Relaxed crystal structures

InAsO4 (Cmcm), relaxed in r2SCANh:
{"group": "Cmcm", "cell": {"a": 5.569, "b": 8.187, "c": 6.842}, "sites": [["In", "4a", 0, 0, 0], ["As", "4c", 0, 0.3547, 0.25], ["O", "8f", 0, 0.2518, 0.0414], ["O", "8g", 0.2496, 0.9755, 0.25]]}

BiAsO4 (I41/a), relaxed in r2SCANh:
{"group": "I4_1/a", "origin": 2, "cell": {"a": 5.081, "c": 11.666}, "sites": [["Bi", "4b", 0, 0.25, 0.625], ["As", "4a", 0, 0.25, 0.125], ["O", "16f", 0.1393, 0.0044, 0.2021]]}

LuTaO4 (I41/a), relaxed in r2SCANh:
{"group": "I4_1/a", "origin": 2, "cell": {"a": 5.126, "c": 10.774}, "sites": [["Lu", "4b", 0, 0.25, 0.625], ["Ta", "4a", 0, 0.25, 0.125], ["O", "16f", 0.1851, 0, 0.2167]]}

LuTaO4 (C2/c), relaxed in r2SCANh:
{"group": "C2/c", "cell": {"a": 6.908, "b": 10.81, "c": 5.017, "beta": 130.99}, "sites": [["Lu", "4e", 0, 0.1315, 0.25], ["Ta", "4e", 0, 0.603, 0.25], ["O", "8f", 0.1609, 0.2889, 0.661], ["O", "8f", 0.2548, 0.0315, 0.7827]]}

BiTaO4 (I41/a), relaxed in r2SCANh:
{"group": "I4_1/a", "origin": 2, "cell": {"a": 5.313, "c": 11.281}, "sites": [["Bi", "4b", 0, 0.25, 0.625], ["Ta", "4a", 0, 0.25, 0.125], ["O", "16f", 0.1724, 0.0077, 0.2137]]}

HgWO4 (I41/a), relaxed in r2SCANh:
{"group": "I4_1/a", "origin": 2, "cell": {"a": 5.261, "c": 11.235}, "sites": [["Hg", "4b", 0, 0.25, 0.625], ["W", "4a", 0, 0.25, 0.125], ["O", "16f", 0.1533, 0.0123, 0.2129]]}

LuTaO4 (I41md), relaxed in r2SCANh:
{"group": "I4_1md", "cell": {"a": 6.851, "c": 6.5}, "sites": [["Lu", "4a", 0, 0, 0], ["Ta", "4a", 0, 0, 0.5101], ["O", "8b", 0, 0.3113, 0.9731], ["O", "8b", 0, 0.2997, 0.5203]]}

HfZrO4 (P-4m2), relaxed in r2SCANh:
{"group": "P-4m2", "cell": {"a": 3.582, "c": 5.199}, "sites": [["Hf", "1a", 0, 0, 0], ["Zr", "1c", 0.5, 0.5, 0.5], ["O", "2g", 0, 0.5, 0.196], ["O", "2g", 0, 0.5, 0.6985]]}

HfSnO4 (I41/a), relaxed in r2SCANh:
{"group": "I4_1/a", "origin": 2, "cell": {"a": 5.059, "c": 10.534}, "sites": [["Hf", "4b", 0, 0.25, 0.625], ["Sn", "4a", 0, 0.25, 0.125], ["O", "16f", 0.2064, -0.0197, 0.2167]]}

HfZrO4 (I41md), relaxed in r2SCANh:
{"group": "I4_1md", "cell": {"a": 6.848, "c": 6.472}, "sites": [["Hf", "4a", 0, 0, 0], ["Zr", "4a", 0, 0, 0.5], ["O", "8b", 0, 0.3052, 0.0017], ["O", "8b", 0, 0.3059, 0.4982]]}
